Relaxed surfaces of Hf2Zr2N3 (C2/m)

Miller indices refer to the conventional cell with roughly a = 10.8 Å, b = 3.3 Å, c = 5.6 Å, beta = 101.9°. A slab's termination, or an adsorbate's site, needn't be the most stable one. Unless it was free, the lattice is the bulk crystal's, which may come from another functional.

A (001) slab with F added as an adsorbate (1 F, 12 Hf, 18 N and 12 Zr atoms), relaxed in r2SCAN with the first 21 atoms held:
43
Lattice="4.87 5.3933 0 -4.87 5.3933 0 0 0 24.3575" pbc="T T F"
Hf 0 2.107 6.375
Hf -1.623 7.5 6.375
Hf 1.623 7.5 6.375
N -1.623 3.473 6.845
N 1.623 3.473 6.845
N 0 8.866 6.845
Zr -3.247 4.948 7.509
Zr 0 4.948 7.509
Zr 3.247 4.948 7.509
N 0 1.125 8.194
N -1.623 6.519 8.194
N 1.623 6.519 8.194
Zr -1.623 2.571 9.019
Zr 1.623 2.571 9.019
Zr 0 7.964 9.019
N -3.247 4.108 9.573
N 0 4.108 9.573
N 3.247 4.108 9.573
Hf 0 0.13 10.179
Hf -1.623 5.523 10.179
Hf 1.623 5.523 10.179
Hf -0.008 3.343 11.671
Hf -1.615 8.737 11.671
Hf 1.623 8.744 11.676
N -1.621 4.772 12.277
N 1.623 4.781 12.264
N -0.003 10.165 12.277
Zr -0.006 6.312 12.848
Zr 3.253 6.312 12.848
Zr -3.247 6.298 12.85
N 0.029 2.374 13.691
N -1.652 7.767 13.691
N 1.623 7.756 13.658
Zr -1.634 3.933 14.34
Zr 1.623 3.987 14.298
Zr 0.011 9.326 14.34
N -3.247 5.412 15.029
N -0.001 5.387 15.039
N 3.247 5.387 15.039
Hf -0.042 1.354 15.481
Hf -1.581 6.748 15.481
Hf 1.623 6.772 15.48
F 1.623 2.603 16.295

A (001) slab with F added as an adsorbate (1 F, 12 Hf, 18 N and 12 Zr atoms), relaxed in r2SCAN with the first 21 atoms held:
43
Lattice="4.87 5.3933 0 -4.87 5.3933 0 0 0 24.3575" pbc="T T F"
Hf 0 2.107 6.375
Hf -1.623 7.5 6.375
Hf 1.623 7.5 6.375
N -1.623 3.473 6.845
N 1.623 3.473 6.845
N 0 8.866 6.845
Zr -3.247 4.948 7.509
Zr 0 4.948 7.509
Zr 3.247 4.948 7.509
N 0 1.125 8.194
N -1.623 6.519 8.194
N 1.623 6.519 8.194
Zr -1.623 2.571 9.019
Zr 1.623 2.571 9.019
Zr 0 7.964 9.019
N -3.247 4.108 9.573
N 0 4.108 9.573
N 3.247 4.108 9.573
Hf 0 0.13 10.179
Hf -1.623 5.523 10.179
Hf 1.623 5.523 10.179
Hf 0 3.347 11.672
Hf -1.622 8.733 11.672
Hf 1.622 8.733 11.672
N -1.631 4.743 12.291
N 1.631 4.743 12.291
N 0 10.151 12.299
Zr 0 6.291 12.818
Zr -3.263 6.302 12.862
Zr 3.263 6.302 12.862
N 0 2.352 13.653
N -1.626 7.728 13.657
N 1.626 7.728 13.657
Zr -1.614 3.89 14.334
Zr 1.614 3.89 14.334
Zr 0 9.3 14.355
N -3.258 5.392 14.989
N 0 5.372 15.009
N 3.258 5.392 14.989
Hf -1.612 6.738 15.469
Hf 1.612 6.738 15.469
Hf 0 1.333 15.673
F 0 1.303 17.594

A (31-1) slab (8 Hf, 12 N and 8 Zr atoms), relaxed in r2SCAN:
28
Lattice="6.4174 0 0 2.9801 6.4023 0 0 0 22.0675" pbc="T T F"
N 6.42 0.013 7.474
N 3.061 3.208 7.51
N 6.317 3.232 7.491
Hf 1.436 1.678 7.569
Zr 4.768 1.633 7.667
Hf 7.949 4.749 7.712
Zr 4.633 4.802 7.671
Hf 6.278 3.213 9.803
N 7.884 4.822 9.847
Zr 0.068 0.065 9.907
N 4.757 1.584 9.861
Zr 3.079 3.159 9.929
N 4.662 4.777 9.864
Hf 6.263 6.36 9.953
Zr 4.828 1.604 12.139
Hf 4.625 4.805 12.114
N 3.151 3.179 12.206
Zr 7.839 4.699 12.161
N 3.004 6.344 12.22
N 6.225 6.389 12.204
Hf 1.63 1.55 12.264
Hf 6.376 0.014 14.355
Zr 3.14 3.13 14.4
Zr 6.254 6.364 14.396
Hf 6.471 3.085 14.498
N 1.591 1.531 14.577
N 4.847 1.555 14.557
N 7.905 4.75 14.593

A (31-1) slab with F added as an adsorbate (1 F, 8 Hf, 12 N and 8 Zr atoms), relaxed in r2SCAN with the first 14 atoms held:
29
Lattice="6.4174 0 0 2.9801 6.4023 0 0 0 22.0675" pbc="T T F"
N 6.42 0.013 6.224
N 6.317 3.232 6.241
Hf 1.436 1.678 6.319
N 3.061 3.208 6.26
Zr 4.768 1.633 6.417
Zr 4.633 4.802 6.421
Hf 7.949 4.749 6.462
N 4.757 1.584 8.611
Hf 6.278 3.213 8.553
N 4.662 4.777 8.614
N 7.884 4.822 8.597
Zr 0.068 0.065 8.657
Zr 3.079 3.159 8.679
Hf 6.263 6.36 8.703
Zr 4.819 1.606 10.887
Zr 7.828 4.689 10.912
Hf 4.634 4.821 10.866
Hf 1.639 1.541 11.009
N 3.158 3.186 10.952
N 2.996 6.345 10.971
N 6.234 6.387 10.984
Hf 6.359 0.048 13.074
Zr 3.112 3.096 13.104
Zr 6.232 6.288 13.217
N 4.819 1.57 13.307
N 8.002 4.756 13.251
N 1.549 1.538 13.354
Hf 6.464 3.143 13.358
F 5.829 4.64 14.745

A (31-1) slab with F added as an adsorbate (1 F, 8 Hf, 12 N and 8 Zr atoms), relaxed in r2SCAN with the first 14 atoms held:
29
Lattice="6.4174 0 0 2.9801 6.4023 0 0 0 22.0675" pbc="T T F"
N 6.42 0.013 6.224
N 6.317 3.232 6.241
Hf 1.436 1.678 6.319
N 3.061 3.208 6.26
Zr 4.768 1.633 6.417
Zr 4.633 4.802 6.421
Hf 7.949 4.749 6.462
N 4.757 1.584 8.611
Hf 6.278 3.213 8.553
N 4.662 4.777 8.614
N 7.884 4.822 8.597
Zr 0.068 0.065 8.657
Zr 3.079 3.159 8.679
Hf 6.263 6.36 8.703
Hf 4.619 4.818 10.843
Zr 4.826 1.61 10.886
Zr 7.828 4.692 10.913
Hf 1.645 1.538 10.995
N 3.159 3.181 10.962
N 2.998 6.358 10.983
N 6.232 6.377 10.958
Hf 6.371 0.001 13.093
Zr 3.129 3.112 13.122
Zr 6.25 6.38 13.128
N 1.577 1.513 13.334
N 4.845 1.554 13.257
N 7.906 4.765 13.295
Hf 6.489 3.073 13.531
F 6.302 3.243 15.447

A (101) slab (8 Hf, 12 N and 8 Zr atoms), relaxed in r2SCAN:
28
Lattice="3.2466 0 0 0 13.1144 0 0 0 21.7173" pbc="T T F"
N 1.623 11.532 7.442
N 1.623 4.873 7.458
N 1.623 8.182 7.457
Hf 0 3.42 7.587
Zr 0 6.622 7.601
Hf 0 12.935 7.577
Zr 0 9.808 7.722
N 0 0.028 9.676
N 0 3.305 9.686
N 0 6.566 9.715
Zr 1.623 1.67 9.785
Zr 1.623 4.924 9.82
Hf 1.623 8.119 9.778
Hf 1.623 11.561 9.792
Hf 0 3.22 11.926
Hf 0 6.662 11.939
Zr 0 9.857 11.898
Zr 0 13.111 11.932
N 1.623 1.638 12.042
N 1.623 8.215 12.002
N 1.623 11.476 12.031
Zr 1.623 4.972 13.995
Hf 1.623 1.845 14.141
Zr 1.623 8.159 14.116
Hf 1.623 11.361 14.13
N 0 3.249 14.275
N 0 6.599 14.26
N 0 9.908 14.259

A (101) slab with F added as an adsorbate (1 F, 16 Hf, 24 N and 16 Zr atoms), relaxed in r2SCAN with the first 28 atoms held:
57
Lattice="6.4933 0 0 0 13.1144 0 0 0 21.7173" pbc="T T F"
N 1.623 4.873 6.208
N 4.87 4.873 6.208
N 1.623 8.182 6.207
N 4.87 8.182 6.207
N 1.623 11.532 6.192
N 4.87 11.532 6.192
Hf 0 3.42 6.337
Hf 3.247 3.42 6.337
Hf 0 12.935 6.327
Hf 3.247 12.935 6.327
Zr 0 6.622 6.351
Zr 3.247 6.622 6.351
Zr 0 9.808 6.472
Zr 3.247 9.808 6.472
N 0 0.028 8.426
N 3.247 0.028 8.426
N 0 3.305 8.436
N 3.247 3.305 8.436
Zr 1.623 1.67 8.535
Zr 4.87 1.67 8.535
N 0 6.566 8.465
N 3.247 6.566 8.465
Hf 1.623 8.119 8.528
Hf 4.87 8.119 8.528
Hf 1.623 11.561 8.542
Hf 4.87 11.561 8.542
Zr 1.623 4.924 8.57
Zr 4.87 4.924 8.57
Hf 3.253 3.213 10.681
Hf 6.487 3.213 10.681
Hf 3.249 6.663 10.694
Hf 6.491 6.663 10.694
N 1.623 8.209 10.749
Zr 3.25 9.859 10.658
Zr 6.49 9.859 10.659
Zr 3.254 13.107 10.693
Zr 6.486 13.107 10.693
N 1.623 1.625 10.782
N 4.87 1.649 10.799
N 4.87 8.221 10.764
N 1.623 11.482 10.775
N 4.87 11.464 10.787
Zr 4.87 4.933 12.736
Zr 1.623 4.972 12.739
Hf 1.623 11.324 12.847
Hf 4.87 1.712 12.94
Hf 1.623 1.845 12.856
Zr 1.623 8.133 12.864
Zr 4.87 8.178 12.877
Hf 4.87 11.477 12.939
N 3.276 3.201 13.021
N 6.464 3.201 13.021
N 0.001 6.591 13.008
N 3.246 6.591 13.009
N 3.273 9.919 13.018
N 6.467 9.919 13.018
F 4.87 0.007 14.309

A (101) slab with F added as an adsorbate (1 F, 16 Hf, 24 N and 16 Zr atoms), relaxed in r2SCAN with the first 28 atoms held:
57
Lattice="6.4933 0 0 0 13.1144 0 0 0 21.7173" pbc="T T F"
N 1.623 4.873 6.208
N 4.87 4.873 6.208
N 1.623 8.182 6.207
N 4.87 8.182 6.207
N 1.623 11.532 6.192
N 4.87 11.532 6.192
Hf 0 3.42 6.337
Hf 3.247 3.42 6.337
Hf 0 12.935 6.327
Hf 3.247 12.935 6.327
Zr 0 6.622 6.351
Zr 3.247 6.622 6.351
Zr 0 9.808 6.472
Zr 3.247 9.808 6.472
N 0 0.028 8.426
N 3.247 0.028 8.426
N 0 3.305 8.436
N 3.247 3.305 8.436
Zr 1.623 1.67 8.535
Zr 4.87 1.67 8.535
N 0 6.566 8.465
N 3.247 6.566 8.465
Hf 1.623 8.119 8.528
Hf 4.87 8.119 8.528
Hf 1.623 11.561 8.542
Hf 4.87 11.561 8.542
Zr 1.623 4.924 8.57
Zr 4.87 4.924 8.57
Hf 0 3.221 10.666
Hf 3.247 3.221 10.667
Hf 3.249 6.665 10.686
Hf 6.49 6.665 10.686
N 4.87 8.213 10.748
Zr 0.012 9.855 10.659
Zr 3.234 9.854 10.659
Zr 0.017 13.082 10.707
Zr 3.23 13.082 10.707
N 1.623 1.629 10.792
N 4.87 1.628 10.787
N 1.623 8.21 10.752
N 1.623 11.454 10.792
N 4.87 11.465 10.793
Zr 1.623 4.962 12.742
Zr 4.87 4.97 12.745
Hf 1.623 1.87 12.864
Hf 4.87 1.855 12.859
Zr 1.623 8.121 12.868
Zr 4.87 8.137 12.864
Hf 4.87 11.328 12.867
N 3.247 3.26 13.03
N 6.492 3.26 13.03
N 0 6.583 13.011
N 3.246 6.583 13.011
N 3.25 9.875 12.993
N 6.49 9.875 12.993
Hf 1.623 11.316 13.075
F 1.623 11.753 14.966

A (001) slab with H added as an adsorbate (1 H, 12 Hf, 18 N and 12 Zr atoms), relaxed in r2SCAN with the first 21 atoms held:
43
Lattice="4.87 5.3933 0 -4.87 5.3933 0 0 0 24.3575" pbc="T T F"
Hf 0 2.107 6.375
Hf -1.623 7.5 6.375
Hf 1.623 7.5 6.375
N -1.623 3.473 6.845
N 1.623 3.473 6.845
N 0 8.866 6.845
Zr -3.247 4.948 7.509
Zr 0 4.948 7.509
Zr 3.247 4.948 7.509
N 0 1.125 8.194
N -1.623 6.519 8.194
N 1.623 6.519 8.194
Zr -1.623 2.571 9.019
Zr 1.623 2.571 9.019
Zr 0 7.964 9.019
N -3.247 4.108 9.573
N 0 4.108 9.573
N 3.247 4.108 9.573
Hf 0 0.13 10.179
Hf -1.623 5.523 10.179
Hf 1.623 5.523 10.179
Hf 0.005 3.346 11.673
Hf -1.623 8.742 11.678
Hf 1.618 8.74 11.673
N -1.623 4.782 12.269
N 1.622 4.769 12.279
N 0.001 10.162 12.279
Zr 3.247 6.301 12.837
Zr -3.254 6.31 12.856
Zr 0.007 6.31 12.856
N -0.018 2.375 13.667
N -1.623 7.762 13.664
N 1.642 7.768 13.667
Zr 1.626 3.943 14.349
Zr -1.623 3.963 14.314
Zr -0.002 9.336 14.349
N -3.233 5.399 15.034
N -0.013 5.399 15.034
N 3.247 5.406 15.029
Hf 0.021 1.363 15.467
Hf -1.623 6.782 15.487
Hf 1.603 6.756 15.467
H -1.623 2.542 16.071

A (001) slab with S added as an adsorbate (12 Hf, 18 N, 1 S and 12 Zr atoms), relaxed in r2SCAN with the first 21 atoms held:
43
Lattice="4.87 5.3933 0 -4.87 5.3933 0 0 0 24.3575" pbc="T T F"
Hf 0 2.107 6.375
Hf -1.623 7.5 6.375
Hf 1.623 7.5 6.375
N -1.623 3.473 6.845
N 1.623 3.473 6.845
N 0 8.866 6.845
Zr -3.247 4.948 7.509
Zr 0 4.948 7.509
Zr 3.247 4.948 7.509
N 0 1.125 8.194
N -1.623 6.519 8.194
N 1.623 6.519 8.194
Zr -1.623 2.571 9.019
Zr 1.623 2.571 9.019
Zr 0 7.964 9.019
N -3.247 4.108 9.573
N 0 4.108 9.573
N 3.247 4.108 9.573
Hf 0 0.13 10.179
Hf -1.623 5.523 10.179
Hf 1.623 5.523 10.179
Hf -0.003 3.352 11.676
Hf -1.622 8.745 11.676
Hf 1.623 8.74 11.671
N -1.626 4.766 12.293
N 1.623 4.784 12.268
N 0.002 10.159 12.292
Zr -3.247 6.309 12.836
Zr -0.005 6.309 12.844
Zr 3.25 6.309 12.844
N 0.022 2.362 13.691
N 1.623 7.74 13.656
N -1.647 7.755 13.69
Zr -1.629 3.918 14.336
Zr 1.622 3.948 14.344
Zr 0.004 9.311 14.336
N -3.248 5.41 14.959
N 0.003 5.391 15.009
N 3.242 5.391 15.008
Hf 0 1.361 15.514
Hf 1.622 6.746 15.476
Hf -1.625 6.754 15.513
S 1.622 2.782 16.802

A (31-1) slab with H added as an adsorbate (1 H, 8 Hf, 12 N and 8 Zr atoms), relaxed in r2SCAN with the first 14 atoms held:
29
Lattice="6.4174 0 0 2.9801 6.4023 0 0 0 22.0675" pbc="T T F"
N 6.42 0.013 6.224
N 6.317 3.232 6.241
Hf 1.436 1.678 6.319
N 3.061 3.208 6.26
Zr 4.768 1.633 6.417
Zr 4.633 4.802 6.421
Hf 7.949 4.749 6.462
N 4.757 1.584 8.611
Hf 6.278 3.213 8.553
N 4.662 4.777 8.614
N 7.884 4.822 8.597
Zr 0.068 0.065 8.657
Zr 3.079 3.159 8.679
Hf 6.263 6.36 8.703
Hf 4.631 4.8 10.842
Zr 4.843 1.605 10.878
Zr 7.824 4.688 10.909
Hf 1.631 1.553 11.011
N 3.152 3.178 10.963
N 3.009 6.33 10.983
N 6.227 6.4 10.962
H 4.51 4.903 13.011
Hf 6.366 0.012 13.102
Zr 3.142 3.129 13.154
Zr 6.258 6.359 13.157
N 1.596 1.52 13.324
N 4.847 1.544 13.317
Hf 6.485 3.063 13.262
N 7.912 4.736 13.343

A (31-1) slab with H added as an adsorbate (1 H, 8 Hf, 12 N and 8 Zr atoms), relaxed in r2SCAN with the first 14 atoms held:
29
Lattice="6.4174 0 0 2.9801 6.4023 0 0 0 22.0675" pbc="T T F"
N 6.42 0.013 6.224
N 6.317 3.232 6.241
Hf 1.436 1.678 6.319
N 3.061 3.208 6.26
Zr 4.768 1.633 6.417
Zr 4.633 4.802 6.421
Hf 7.949 4.749 6.462
N 4.757 1.584 8.611
Hf 6.278 3.213 8.553
N 4.662 4.777 8.614
N 7.884 4.822 8.597
Zr 0.068 0.065 8.657
Zr 3.079 3.159 8.679
Hf 6.263 6.36 8.703
Hf 4.628 4.816 10.849
Zr 4.836 1.609 10.88
Zr 7.817 4.676 10.915
Hf 1.648 1.54 11.008
N 3.155 3.181 10.963
N 2.991 6.34 10.981
N 6.235 6.384 10.982
Hf 6.362 0.046 13.081
Zr 3.143 3.09 13.123
Zr 6.229 6.257 13.204
N 1.576 1.53 13.337
N 4.842 1.573 13.293
Hf 6.488 3.133 13.333
N 8.008 4.743 13.301
H 5.648 4.63 14.443

A (31-1) slab with S added as an adsorbate (8 Hf, 12 N, 1 S and 8 Zr atoms), relaxed in r2SCAN with the first 14 atoms held:
29
Lattice="6.4174 0 0 2.9801 6.4023 0 0 0 22.0675" pbc="T T F"
N 6.42 0.013 6.224
N 6.317 3.232 6.241
Hf 1.436 1.678 6.319
N 3.061 3.208 6.26
Zr 4.768 1.633 6.417
Zr 4.633 4.802 6.421
Hf 7.949 4.749 6.462
N 4.757 1.584 8.611
Hf 6.278 3.213 8.553
N 4.662 4.777 8.614
N 7.884 4.822 8.597
Zr 0.068 0.065 8.657
Zr 3.079 3.159 8.679
Hf 6.263 6.36 8.703
Hf 4.61 4.818 10.828
Zr 4.85 1.609 10.899
Zr 7.819 4.688 10.916
Hf 1.642 1.541 11.011
N 3.145 3.174 10.973
N 2.996 6.338 10.99
N 6.247 6.394 10.952
Hf 2.991 6.386 13.15
Zr 3.153 3.143 13.179
Zr 6.246 6.344 13.169
N 4.86 1.512 13.273
N 1.594 1.565 13.308
Hf 6.442 3.106 13.312
N 7.901 4.751 13.283
S 4.694 4.742 14.643

A (101) slab with H added as an adsorbate (1 H, 16 Hf, 24 N and 16 Zr atoms), relaxed in r2SCAN with the first 28 atoms held:
57
Lattice="6.4933 0 0 0 13.1144 0 0 0 21.7173" pbc="T T F"
N 1.623 4.873 6.208
N 4.87 4.873 6.208
N 1.623 8.182 6.207
N 4.87 8.182 6.207
N 1.623 11.532 6.192
N 4.87 11.532 6.192
Hf 0 3.42 6.337
Hf 3.247 3.42 6.337
Hf 0 12.935 6.327
Hf 3.247 12.935 6.327
Zr 0 6.622 6.351
Zr 3.247 6.622 6.351
Zr 0 9.808 6.472
Zr 3.247 9.808 6.472
N 0 0.028 8.426
N 3.247 0.028 8.426
N 0 3.305 8.436
N 3.247 3.305 8.436
Zr 1.623 1.67 8.535
Zr 4.87 1.67 8.535
N 0 6.566 8.465
N 3.247 6.566 8.465
Hf 1.623 8.119 8.528
Hf 4.87 8.119 8.528
Hf 1.623 11.561 8.542
Hf 4.87 11.561 8.542
Zr 1.623 4.924 8.57
Zr 4.87 4.924 8.57
Zr 0.003 -0.001 10.686
Zr 3.244 -0.001 10.686
Hf 0.002 3.212 10.681
Hf 3.244 3.212 10.681
Hf 0.003 6.667 10.692
Hf 3.244 6.667 10.692
Zr 0.003 9.862 10.654
Zr 3.243 9.862 10.654
N 1.623 1.645 10.798
N 4.87 1.628 10.791
N 1.623 8.226 10.763
N 4.87 8.214 10.751
N 1.623 11.479 10.793
N 4.87 11.478 10.782
Zr 1.623 4.941 12.732
Zr 4.87 4.968 12.737
Hf 1.623 1.725 12.926
Hf 4.87 1.846 12.877
Zr 4.87 8.135 12.865
Zr 1.623 8.187 12.873
Hf 4.87 11.317 12.861
Hf 1.623 11.484 12.921
N 0.015 3.21 13.017
N 3.232 3.21 13.017
N -0.001 6.593 13.007
N 3.247 6.593 13.006
N 0.012 9.916 13.016
N 3.234 9.916 13.016
H 1.624 0.038 14.039

A (101) slab with H added as an adsorbate (1 H, 16 Hf, 24 N and 16 Zr atoms), relaxed in r2SCAN with the first 28 atoms held:
57
Lattice="6.4933 0 0 0 13.1144 0 0 0 21.7173" pbc="T T F"
N 1.623 4.873 6.208
N 4.87 4.873 6.208
N 1.623 8.182 6.207
N 4.87 8.182 6.207
N 1.623 11.532 6.192
N 4.87 11.532 6.192
Hf 0 3.42 6.337
Hf 3.247 3.42 6.337
Hf 0 12.935 6.327
Hf 3.247 12.935 6.327
Zr 0 6.622 6.351
Zr 3.247 6.622 6.351
Zr 0 9.808 6.472
Zr 3.247 9.808 6.472
N 0 0.028 8.426
N 3.247 0.028 8.426
N 0 3.305 8.436
N 3.247 3.305 8.436
Zr 1.623 1.67 8.535
Zr 4.87 1.67 8.535
N 0 6.566 8.465
N 3.247 6.566 8.465
Hf 1.623 8.119 8.528
Hf 4.87 8.119 8.528
Hf 1.623 11.561 8.542
Hf 4.87 11.561 8.542
Zr 1.623 4.924 8.57
Zr 4.87 4.924 8.57
Zr 3.247 9.859 10.647
Zr 3.247 0 10.692
Hf 0 3.223 10.675
Hf 3.247 3.221 10.676
Hf 0 6.662 10.692
Hf 3.247 6.662 10.693
Zr 0 9.854 10.651
Zr 0 13.111 10.688
N 1.621 1.65 10.786
N 4.872 1.65 10.786
N 1.624 8.217 10.753
N 4.869 8.217 10.753
N 1.623 11.471 10.775
N 4.87 11.471 10.775
Zr 1.621 4.975 12.749
Zr 4.872 4.975 12.749
Hf 1.636 1.843 12.885
Hf 4.858 1.843 12.885
Zr 1.622 8.177 12.866
Zr 4.871 8.177 12.866
Hf 1.629 11.374 12.87
Hf 4.865 11.374 12.87
H 0 13.071 12.85
N 0 3.239 13.019
N 3.247 3.244 13.029
N 0 6.603 13.007
N 3.247 6.605 13.003
N 0 9.909 13.008
N 3.247 9.909 13.008

A (101) slab with S added as an adsorbate (16 Hf, 24 N, 1 S and 16 Zr atoms), relaxed in r2SCAN with the first 28 atoms held:
57
Lattice="6.4933 0 0 0 13.1144 0 0 0 21.7173" pbc="T T F"
N 1.623 4.873 6.208
N 4.87 4.873 6.208
N 1.623 8.182 6.207
N 4.87 8.182 6.207
N 1.623 11.532 6.192
N 4.87 11.532 6.192
Hf 0 3.42 6.337
Hf 3.247 3.42 6.337
Hf 0 12.935 6.327
Hf 3.247 12.935 6.327
Zr 0 6.622 6.351
Zr 3.247 6.622 6.351
Zr 0 9.808 6.472
Zr 3.247 9.808 6.472
N 0 0.028 8.426
N 3.247 0.028 8.426
N 0 3.305 8.436
N 3.247 3.305 8.436
Zr 1.623 1.67 8.535
Zr 4.87 1.67 8.535
N 0 6.566 8.465
N 3.247 6.566 8.465
Hf 1.623 8.119 8.528
Hf 4.87 8.119 8.528
Hf 1.623 11.561 8.542
Hf 4.87 11.561 8.542
Zr 1.623 4.924 8.57
Zr 4.87 4.924 8.57
Zr 0 9.833 10.637
Zr 3.247 9.849 10.638
Zr 3.247 -0.001 10.69
Hf 0 3.234 10.659
Hf 3.247 3.231 10.659
Hf 0 6.665 10.674
Hf 3.247 6.664 10.675
N 1.624 8.219 10.749
N 4.869 8.219 10.749
Zr 0 13.104 10.729
N 1.62 1.647 10.807
N 4.873 1.647 10.807
N 1.621 11.458 10.786
N 4.873 11.458 10.786
Zr 1.627 4.987 12.709
Zr 4.866 4.987 12.709
Hf 1.622 1.907 12.892
Hf 4.872 1.907 12.892
Zr 1.626 8.147 12.858
Zr 4.867 8.147 12.858
Hf 1.621 11.3 12.869
Hf 4.872 11.3 12.869
N 0 3.317 12.974
N 3.247 3.3 13.013
N 0 6.597 12.98
N 3.247 6.593 13.001
N 0 9.821 12.963
N 3.247 9.839 13.025
S 0 0.023 13.611

A (001) slab (4 Hf, 6 N and 4 Zr atoms), relaxed in RPBE:
14
Lattice="3.2726 0 0 1.6363 5.4227 0 0 0 24.4919" pbc="T T F"
Hf 3.273 2.078 7.637
N 1.636 3.46 8.09
Zr 3.273 4.929 8.801
N 3.273 1.083 9.483
Zr 1.636 2.551 10.28
N 3.273 4.083 10.881
Hf 3.273 0.084 11.491
Hf 3.273 3.29 13.001
N 1.636 4.714 13.61
Zr 1.636 0.823 14.212
N 3.273 2.291 15.009
Zr 1.636 3.868 15.691
N 3.273 5.336 16.402
Hf 3.273 1.296 16.854

A (001) slab with CO added as an adsorbate (1 C, 8 Hf, 12 N, 1 O and 8 Zr atoms), relaxed in RPBE with the first 16 atoms held:
30
Lattice="1.6363 5.4227 0 -6.5451 0 0 0 0 24.4919" pbc="T T F"
Hf -3.273 2.078 6.387
Hf 0 2.078 6.387
N -4.909 3.46 6.84
N -1.636 3.46 6.84
Zr -3.273 4.929 7.551
Zr 0 4.929 7.551
N -3.273 1.083 8.233
N 0 1.083 8.233
Zr -4.909 2.551 9.03
Zr -1.636 2.551 9.03
N -3.273 4.083 9.631
N 0 4.083 9.631
Hf -3.273 0.084 10.241
Hf 0 0.084 10.241
Hf -3.273 3.29 11.751
Hf 0 3.29 11.751
N -4.903 4.69 12.399
N -1.638 4.7 12.379
Zr -4.908 0.826 12.899
Zr -1.631 0.816 12.946
N -3.284 2.301 13.797
N 0.012 2.277 13.75
Zr -1.611 3.872 14.411
Zr -4.945 3.807 14.563
N -3.218 5.367 14.978
N -0.047 5.309 15.159
Hf 0.09 1.273 15.638
Hf -3.314 1.326 15.655
C -5.085 2.495 16.537
O -4.018 3.282 16.684

A (001) slab with CO added as an adsorbate (1 C, 8 Hf, 12 N, 1 O and 8 Zr atoms), relaxed in RPBE with the first 16 atoms held:
30
Lattice="1.6363 5.4227 0 -6.5451 0 0 0 0 24.4919" pbc="T T F"
Hf -3.273 2.078 6.387
Hf 0 2.078 6.387
N -4.909 3.46 6.84
N -1.636 3.46 6.84
Zr -3.273 4.929 7.551
Zr 0 4.929 7.551
N -3.273 1.083 8.233
N 0 1.083 8.233
Zr -4.909 2.551 9.03
Zr -1.636 2.551 9.03
N -3.273 4.083 9.631
N 0 4.083 9.631
Hf -3.273 0.084 10.241
Hf 0 0.084 10.241
Hf -3.273 3.29 11.751
Hf 0 3.29 11.751
N -4.91 4.685 12.379
N -1.632 4.684 12.376
Zr -1.641 0.808 12.926
Zr -4.9 0.802 12.966
N -3.273 2.252 13.786
N 0.006 2.254 13.783
Zr -4.895 3.837 14.407
Zr -1.651 3.72 14.625
N 0.028 5.339 15.01
N -3.296 5.345 15.107
Hf -3.207 1.255 15.707
Hf -0.054 1.278 15.714
C -1.646 2.723 16.44
O -1.627 1.64 17.295
